Relaxed structures: amorphous Ge27As23Se31S19

A learned potential made each cell by melting and quenching, and DFT then relaxed it at 0 K.

A cell of the glass, with its volume free (As22Ge26S18Se30), relaxed in r2SCAN+rVV10:
96
Lattice="13.7604 0 0 0 13.7604 0 0 0 13.7604" pbc="T T T"
S 2.147 4.47 0.18
As 10.235 8.783 0.196
S 4.482 9.462 0.174
As 11.496 1.069 0.368
Se 10.954 11.098 0.39
As 5.077 5.616 0.667
Ge 7.4 2.172 0.797
Ge 0.106 3.757 0.843
S 8.375 0.146 0.97
Se 1.503 11.142 1.226
Se 8.872 3.943 1.273
Se 4.662 12.971 1.263
Se 7.554 10.296 1.708
Ge 3.742 10.829 1.797
Ge 6.883 12.507 1.869
As 3.177 4.945 2.139
As 6.368 6.99 2.206
S 5.755 2.374 2.302
Se 2.372 7.305 2.493
S 11.181 1.494 2.558
Ge 10.511 8.539 2.68
Se 13.716 4.342 3.116
As 10.789 13.067 3.194
As 0.32 0.3 3.28
S 10.088 6.434 3.408
Ge 4.497 7.868 3.526
Se 12.713 9.102 3.452
Ge 9.115 10.344 3.69
Se 4.299 10.194 4.014
Ge 6.596 1.62 4.219
As 3.213 1.973 4.229
As 6.567 5.439 4.197
Se 6.836 12.931 4.317
As 2.468 13.377 4.308
As 13.54 2.393 4.526
S 8.639 2.144 4.816
As 12.654 12.789 4.88
Ge 9.14 13.664 4.934
Ge 8.508 6.774 4.983
Se 8.001 9.044 5.415
Se 4.8 6.506 5.455
Ge 12.863 8.217 5.64
Se 4.989 2.058 5.845
As 1.774 3.082 5.805
As 11.307 4.671 5.842
S 13.175 6.016 5.813
Se 1.275 9.118 5.859
As 11.616 0.866 6.195
Se 1.942 12.963 6.564
Se 9.494 5.747 6.965
As 10.019 12.942 7.176
S 11.511 8.8 7.341
As 1.819 1.414 7.641
Se 3.815 9.814 7.922
Se 6.842 11.814 7.857
Ge 13.113 1.618 8
S 2.131 6.147 8.024
Ge 1.937 8.403 8.01
Se 12.11 3.905 8.126
S 9.227 0.877 8.394
Se 7.46 8.082 8.682
Ge 0.085 5.647 8.891
As 5.118 4.957 9.045
As 7.114 3.459 9.05
Ge 12.522 7.75 9.084
Se 5.702 1.537 9.256
Ge 7.408 13.631 9.284
Ge 7.155 10.246 9.693
As 0.152 12.515 9.795
Ge 2.403 3.193 9.885
Se 0.6 9.052 9.871
As 2.61 13.408 9.878
Ge 4.74 9.952 10.127
Se 12.698 0.806 10.164
Ge 6.191 6.815 10.23
Se 10.591 11.164 10.195
Se 10.977 7.36 10.824
Se 0.41 4.43 10.859
S 4.094 4.389 10.942
S 4.348 7.9 11.024
S 2.477 1.309 11.335
S 9.758 3.067 11.44
S 7.621 13.079 11.405
Ge 7.617 3.777 11.453
Se 3.71 11.739 11.496
Ge 8.552 10.957 11.658
Ge 11.956 10.678 12.019
S 0.045 12.004 11.995
Se 7.553 6.094 12.069
As 12.334 8.291 12.608
S 6.265 2.452 12.69
Ge 2.189 10.032 12.84
Ge 10.565 3.294 13.507
Se 0.041 1.581 13.747
Se 12.112 5.077 13.668
Ge 3.263 7.33 13.749

A cell of the glass, with its volume free (As24Ge28S20Se32), relaxed in r2SCAN+rVV10:
104
Lattice="14.3041 0 0 0 14.3041 0 0 0 14.3041" pbc="T T T"
Ge 9.506 2.4 0.079
As 5.484 5.819 0.087
Ge 7.629 9.865 0.192
Se 12.542 11.212 0.154
S 9.082 4.605 0.364
Se 3.576 4.436 0.522
Se 1.085 13.939 0.592
As 0.444 5.733 1.018
S 5.681 9.531 1.238
Se 11.222 7.039 1.348
As 13.427 7.824 1.518
As 5.965 2.643 1.592
Ge 13.897 12.438 1.656
S 4.114 1.351 1.808
Ge 13.135 3.948 1.774
S 8.93 10.294 1.979
As 7.297 0.767 2.521
Ge 8.713 4.485 2.685
Se 9.389 1.966 2.774
Se 0.402 2.481 2.834
Se 0.935 10.844 2.803
Ge 11.228 5.129 2.856
Ge 7.016 9.81 3.034
Se 12.277 13.505 2.986
Se 1.643 5.967 3.102
Ge 13.989 7.13 3.815
S 7.553 7.813 3.89
Se 2.675 13.602 3.943
Ge 4.081 1.219 4.025
Ge 13.584 0.852 4.133
S 5.027 5.415 4.445
Se 11.616 10.25 4.36
Se 6.44 11.676 4.366
Se 6.345 1.19 4.739
S 12.346 5.887 4.69
Ge 13.943 10.543 4.754
Se 3.961 8.862 4.874
S 12.169 2.251 5.224
Ge 5.785 7.388 5.162
Se 2.707 2.743 5.263
Se 9.959 13.443 5.326
As 1.111 14.256 5.642
Se 0.441 8.526 5.657
As 4.522 11.051 5.705
As 10.781 8.662 6.037
S 8.706 4.303 6.06
Ge 3.978 4.471 6.184
Ge 10.724 1.078 6.442
Se 0.416 12.13 6.396
Se 8.87 9.987 6.689
Se 2.315 6.03 6.993
As 8.615 2.239 7.065
Ge 9.998 11.992 7.219
Se 6.482 7.317 7.418
Ge 7.192 5.084 7.53
S 5.427 3.677 7.667
Se 4.205 0.039 7.819
Se 5.503 10.529 7.89
S 12.857 5.5 8.007
As 12.241 9.002 8.03
As 12.189 11.456 8.143
S 11.953 0.664 8.313
Ge 0.703 5.289 8.707
Se 8.669 13.217 8.795
Ge 9.642 3.276 9.049
Ge 4.539 12.384 8.985
Se 1.056 3.07 9.42
Ge 2.968 7.77 9.406
As 10.371 8.067 9.447
Ge 11.839 4.282 9.576
Se 8.111 5.002 9.687
Ge 10.425 0.06 9.857
Ge 5.236 1.193 9.937
Se 2.501 11.763 10.167
S 1.011 6.784 10.303
Ge 11.525 11.292 10.458
As 4.966 6.556 10.598
S 5.996 13.089 10.561
As 13.363 2.684 10.667
As 9.483 9.982 10.721
Se 9.447 1.876 10.995
S 13.483 10.257 10.999
As 4.504 4.174 11.13
Se 3.227 1.27 11.344
As 11.751 7.477 11.443
Ge 2.912 9.448 11.536
S 11.411 13.28 11.518
As 10.986 5.174 11.736
S 5.209 9.777 11.834
Ge 2.68 13.404 11.979
Ge 5.597 11.847 12.434
As 13.209 4.375 12.547
As 6.487 4.38 12.607
As 0.351 13.623 12.645
As 2.641 4.891 12.65
As 3.935 7.01 12.768
As 10.271 8.971 12.846
Ge 14.293 11.193 12.848
S 8.222 8.057 13.336
Se 7.745 11.97 13.385
S 1.701 9.895 13.464
Se 6.496 2.138 13.608
S 4.018 12.738 13.675
Se 12.475 2.668 14.106

A cell of the glass, with its volume free (As22Ge26S18Se30), relaxed in r2SCAN+rVV10:
96
Lattice="13.9858 0 0 0 13.9858 0 0 0 13.9858" pbc="T T T"
Ge 11.787 6.792 0.541
Se 2.44 11.357 0.576
As 2.323 6.698 0.815
S 8.826 13.45 0.965
Ge 7.051 0.861 1.087
S 9.64 6.397 1.135
Se 0.557 1.492 1.231
Se 4.279 7.679 1.801
Ge 0.819 8.446 1.766
Se 7.775 2.984 1.885
As 0.427 3.78 1.865
Ge 3.795 0.69 1.96
Ge 7.639 10.448 2.036
Se 10.143 10.081 2.118
Se 11.105 1.785 2.212
Se 3.797 3.071 2.233
S 13.17 12.427 2.466
As 11.99 3.878 2.647
Se 12.856 7.223 2.576
Ge 1.384 11.882 2.632
S 5.806 13.809 2.576
Ge 13.157 0.648 2.99
Ge 5.832 3.928 3.315
Ge 9.806 7.932 3.471
Se 7.186 8.313 3.536
As 1.573 9.683 3.798
Se 2.647 13.534 3.763
Ge 8.742 2.166 4.181
As 1.215 3.539 4.249
Se 1.884 5.898 4.344
Ge 10.354 11.333 4.392
Se 7.823 11.948 4.53
Se 9.238 4.607 4.601
S 13.507 9.911 4.692
Se 6.152 2.074 5.032
Se 12.831 3.499 5.054
As 12.947 1.154 5.324
Ge 7.704 9.761 5.363
S 9.861 9.344 5.742
As 7.388 5.43 5.866
S 12.286 6.982 6.394
Ge 13.61 8.772 6.608
Ge 2.105 6.056 6.694
S 2.03 11.884 6.883
As 6.506 3.366 7.043
Se 6.198 9.39 7.141
Se 1.802 8.304 7.387
Se 5.42 13.314 7.485
Se 8.645 2.405 7.645
Se 4.279 5.749 7.57
S 8.491 6.262 7.649
S 0.764 4.55 7.682
S 12.602 10.245 7.93
Se 8.993 12.095 8.139
Ge 12.942 5.804 8.175
Ge 6.697 11.447 8.238
Ge 0.273 11.737 8.246
Se 13.168 13.81 8.162
Ge 3.288 12.932 8.472
S 11.587 4.097 8.594
Ge 9.347 4.443 8.63
S 2.557 1 8.952
As 3.451 4.05 9.161
Se 13.542 7.198 10
As 12.162 13.217 10.246
As 5.485 3.282 10.338
Se 3.373 11.578 10.399
As 1.035 11.081 10.521
S 6.588 11.136 10.459
Ge 8.541 12.227 10.474
S 13.72 2.548 10.739
As 11.696 1.57 10.824
As 6.529 5.47 10.766
Ge 1.367 0.98 10.935
As 8.829 4.543 11.012
Se 2.476 5.262 10.959
As 9.512 6.911 11.026
Se 8.498 0.549 11.063
Ge 11.874 6.708 11.588
As 0.127 12.998 11.762
Se 4.037 8.834 12.15
Se 9.906 11.407 12.224
Ge 4.049 3.927 12.336
As 1.862 8.046 12.694
As 2.435 2.045 12.852
Ge 9.73 13.712 12.913
S 11.543 0.995 13.066
Se 5.886 1.268 13.073
S 12.005 8.46 13.051
Se 12.534 4.998 13.154
As 6.331 5.392 13.271
Ge 8.405 6.889 13.27
As 3.798 0.127 13.505
Ge 5.414 7.664 13.706
S 7.351 8.894 13.732
As 0.579 9.983 13.815

A cell of the glass, with its volume free (As24Ge28S20Se32), relaxed in r2SCAN+rVV10:
104
Lattice="14.1572 0 0 0 14.1572 0 0 0 14.1572" pbc="T T T"
As 1.348 2.119 0.114
S 0.426 4.178 0.067
As 2.074 8.592 0.073
Ge 2.26 5.373 0.544
Ge 10.504 6.972 0.477
As 10.441 12.618 0.453
Se 8.971 5.21 0.67
S 6.626 12.257 0.656
Se 9.531 9.086 0.974
S 3.699 9.888 0.967
Se 3.844 3.774 1.356
Se 5.914 7.237 1.582
S 12.098 6.44 1.927
Se 1.32 7.095 1.881
As 0.208 11.855 1.905
S 0.818 1.045 2.062
Se 13.241 9.716 2.136
Ge 2.495 10.997 2.535
Se 9.578 12.057 2.75
Ge 7.152 12.839 2.741
Se 7.185 1.038 2.833
Se 3.773 12.981 2.99
As 6.578 4.016 3.492
S 0.406 4.274 3.504
Ge 7.047 6.392 3.54
Ge 10.986 6.133 3.841
Ge 1.333 2.273 3.854
Ge 3.305 7.519 3.941
As 10.843 13.959 3.942
S 10.391 3.943 4.006
Se 9.087 7.483 4.244
As 5.434 11.888 4.338
Ge 4.161 4.464 4.453
Se 2.336 9.759 4.533
S 3.419 2.221 4.58
S 13.982 1.086 5.045
Se 5.806 7.788 5.103
Ge 7.118 1.012 5.218
Se 12.709 6.751 5.364
Ge 13.528 4.528 5.474
As 7.412 3.494 5.734
As 11.459 3.152 5.792
Se 14.019 11.606 5.828
As 9.43 0.295 5.917
Se 2.221 6.393 5.911
As 11.996 13.017 5.971
As 5.191 13.735 5.996
As 9.732 12.051 6.396
Se 5.303 4.191 6.829
Ge 0.028 1.643 7.215
Se 0.9 3.846 7.217
Ge 5.461 6.673 7.258
S 10.484 4.335 7.515
As 1.529 8.081 7.532
Se 7.741 9.281 7.554
S 11.652 9.252 7.561
Ge 3.92 8.651 7.927
Ge 0.896 12.396 7.907
Se 6.327 12.726 7.863
S 2.855 11.148 7.964
Se 1.822 0.424 8.122
As 11.988 1.016 8.203
As 7.664 7.071 8.448
As 13.102 5.93 8.683
Ge 9.771 9.824 8.655
Se 9.743 12.196 8.787
Ge 11.315 3.153 9.253
Ge 4.515 11.988 9.273
Ge 12.205 8.125 9.445
As 1.123 6.727 9.605
S 13.609 11.997 9.604
Ge 3.997 3.295 9.778
Se 6.035 1.797 10.039
Ge 12.93 14.064 10.174
S 12.733 4.491 10.367
Se 6.071 4.906 10.404
As 4.07 8.497 10.423
S 9.469 2.679 10.474
Ge 6.233 7.345 10.482
Se 10.151 8.543 10.603
As 0.131 8.796 10.649
Se 5.533 10.396 10.737
S 3.645 13.344 10.82
Se 0.436 1.119 11.293
Ge 5.524 0.15 11.592
S 7.395 12.964 11.558
Se 11.069 13.567 11.65
S 2.981 3.479 11.828
Ge 10.25 1.598 12.277
S 7.303 7.872 12.42
As 6.738 4.09 12.548
Se 11.577 6.582 12.577
As 13.704 7.776 12.857
Se 3.236 6.779 13.046
Ge 4.59 3.13 13.305
As 13.447 0.986 13.397
Se 11.897 2.852 13.38
As 10.482 10.431 13.378
Se 0.293 11.709 13.628
Ge 8.215 13.301 13.633
S 8.49 1.387 13.694
Se 4.877 0.817 13.778
Ge 6.963 6.189 13.871
Ge 12.877 9.901 13.919

A cell of the glass, with its volume free (As22Ge26S18Se30), relaxed in r2SCAN+rVV10:
96
Lattice="13.8697 0 0 0 13.8697 0 0 0 13.8697" pbc="T T T"
Ge 0.967 8.017 0.103
As 10.216 12.877 0.327
Se 1.619 2.869 0.353
Se 4.419 5.379 0.402
As 7.877 3.85 0.48
S 9.463 7.5 0.498
Ge 5.287 1.455 0.638
S 11.19 10.939 0.584
Ge 0.526 11.867 1.276
As 9.239 2.011 1.401
S 12.979 7.786 1.367
Se 2.656 13.242 1.497
Ge 8.772 5.759 1.728
Se 2.7 8.347 1.711
Se 7.764 10.251 1.971
Se 6.238 13.643 2.044
As 6.074 3.293 2.105
Se 12.925 2.425 2.562
S 6.91 6.481 2.72
Ge 10.162 10.433 2.716
As 2.018 10.348 2.842
Ge 10.726 3.149 2.977
As 7.516 1.494 3.132
S 10.529 5.372 3.071
Ge 0.787 4.14 3.199
S 9.515 12.659 3.438
Ge 7.336 8.542 3.476
S 13.169 13.132 4.184
As 0.25 9.357 4.258
Se 3.466 5.568 4.431
S 5.375 8.805 4.521
As 5.393 11.065 4.659
Ge 11.066 12.916 4.928
Se 13.318 5.647 4.978
S 8.998 8.344 4.985
Se 1.242 2.427 5.314
Ge 10.719 2.676 5.393
Ge 13.581 11.375 5.554
Ge 1.67 6.32 5.843
Ge 13.013 3.447 6.012
As 4.623 4.322 6.126
As 1.715 8.731 6.147
Se 5.811 0.576 6.191
S 11.384 11.031 6.153
Se 10.297 0.636 6.514
As 6.966 11.394 6.557
Se 9.584 4.275 6.738
Ge 7.875 9.078 6.773
As 3.708 13.222 6.785
As 4.601 10.893 6.997
As 2.689 3.146 7.194
Se 0.832 12.122 7.461
S 13.856 8.459 7.558
As 4.214 5.985 8.002
Se 7.206 7.151 8.044
As 1.818 5.292 8.052
Se 13.057 3.457 8.395
Se 9.666 9.365 8.442
Ge 10.117 11.954 8.382
Ge 5.893 0.905 8.536
Ge 10.695 3.677 8.744
S 6.512 3.031 8.821
Se 3.76 0.088 9.121
Ge 0.206 10.235 9.081
Se 7.534 13.331 9.518
S 10.018 1.705 9.573
Se 2.665 10.13 9.658
Ge 4.991 4.419 9.771
As 8.015 8.316 10.001
S 6.603 10.102 10.086
S 10.207 5.309 10.181
As 12.259 6.297 10.158
Se 11.494 11.649 10.299
Ge 12.826 13.722 10.351
Se 3.229 3.274 10.933
Se 6.702 5.346 11.162
S 3.862 7.825 11.29
S 1.113 13.216 11.358
Se 11.782 8.093 11.646
Ge 2.17 11.269 11.618
Ge 8.008 0.286 11.717
As 13.33 4.672 11.711
As 9.92 1.939 11.815
Ge 5.266 9.54 11.788
As 1.249 6.358 12.051
Se 6.096 1.565 12.214
Ge 5.344 6.702 12.546
Se 11.741 0.536 12.661
Se 4.261 11.425 12.794
Se 8.439 12.102 12.771
Ge 2.666 4.549 12.903
Se 0.488 10.241 13.045
S 6.481 8.433 13.33
As 3.005 0.902 13.603
Se 11.874 4.633 13.574
Ge 11.524 6.961 13.735

A cell of the glass, with its volume free (As24Ge28S20Se32), relaxed in r2SCAN+rVV10:
104
Lattice="14.2455 0 0 0 14.2455 0 0 0 14.2455" pbc="T T T"
As 11.539 12.975 0.035
S 4.276 5.273 0.362
As 0.576 1.048 0.6
As 10.193 3.218 0.7
Se 10.552 6.719 0.709
Se 0.569 6.233 0.911
Se 6.117 10.518 1.041
Se 9.831 0.86 1.406
Se 3.612 8.367 1.38
Ge 3.669 10.892 1.411
As 13.331 13.608 1.625
As 12.52 3.403 1.717
Se 7.166 7.221 1.824
Se 0.117 10.044 1.891
Se 5.928 2.194 1.994
S 8.685 3.852 2.242
Ge 1.41 8.038 2.2
Ge 11.921 1.133 2.588
As 9.449 7.672 2.662
S 2.343 3.496 2.857
Ge 4.603 4.299 3.01
Se 11.097 10.783 3.296
Se 6.932 12.794 3.307
S 12.56 7.572 3.43
Ge 5.486 0.411 3.556
Ge 9.267 5.439 3.654
S 3.319 14.237 3.716
S 3.862 10.679 3.877
Ge 4.196 8.235 3.962
As 13.158 9.72 3.97
Se 1.82 7.573 4.439
Ge 2.76 2.05 4.466
S 11.167 4.694 4.612
Ge 5.816 11.301 4.804
As 10.614 12.394 4.988
As 11.749 1.234 5.065
As 13.66 2.83 5.202
Se 7.354 9.54 5.218
S 8.291 1.987 5.306
As 12.883 13.319 5.342
Se 7.616 5.577 5.359
Ge 11.948 6.656 5.38
Se 4.537 3.316 5.537
Ge 6.147 1.483 5.638
Se 1.152 1.467 6.108
Se 1.756 11.874 6.276
Se 10.246 7.927 6.434
Ge 8.367 3.73 6.706
S 5.299 12.367 6.703
Se 13.652 6.089 6.876
S 4.049 8.959 6.903
Ge 12.84 3.848 7.286
Ge 6.282 8.824 7.302
As 10.548 11.716 7.427
S 13.733 9.318 7.523
Ge 3.615 11.075 7.504
Ge 11.509 9.492 7.759
As 12.566 13.109 7.836
Ge 0.15 11.459 7.93
Ge 10.479 3.641 8.008
Ge 6.077 1.214 8.054
Se 6.348 6.642 8.102
Se 6.863 3.42 8.531
Se 3.864 0.97 8.756
S 10.639 1.525 8.808
Se 7.451 13.728 8.854
Se 7.136 10.057 9.074
S 13.777 3.313 9.256
Se 10.468 5.227 9.741
As 0.01 6.607 9.797
S 1.178 11.712 9.943
Se 10.976 8.959 10.014
As 3.371 11.201 10.019
Ge 8.996 0.754 10.121
Ge 7.508 7.758 10.077
As 12.727 4.813 10.628
As 3.02 8.698 10.702
As 13.286 8.817 10.692
As 4.179 0.179 11.056
Se 10.021 13.198 11.253
Se 4.319 4.11 11.39
As 13.383 13.691 11.444
S 8.102 2.254 11.5
Se 2.194 1.561 11.602
S 1.241 5.951 11.608
As 5.295 8.07 11.593
S 6.188 11.726 11.91
Ge 6.426 0.884 12.222
As 11.41 0.505 12.565
Se 7.636 5.318 12.657
Ge 5.296 5.821 12.716
S 12.719 8.052 12.747
Se 1.919 9.412 12.731
Se 13.076 11.702 12.777
As 1.149 13.967 12.839
Se 8.621 9.184 12.961
Ge 6.317 9.841 13.031
Ge 0.574 7.421 13.126
As 3.125 3.45 13.408
Ge 6.6 13.079 13.816
Ge 4.907 1.73 13.976
S 13.348 2.564 14.005
Ge 8.382 7.082 14.045
S 4.311 13.813 14.138
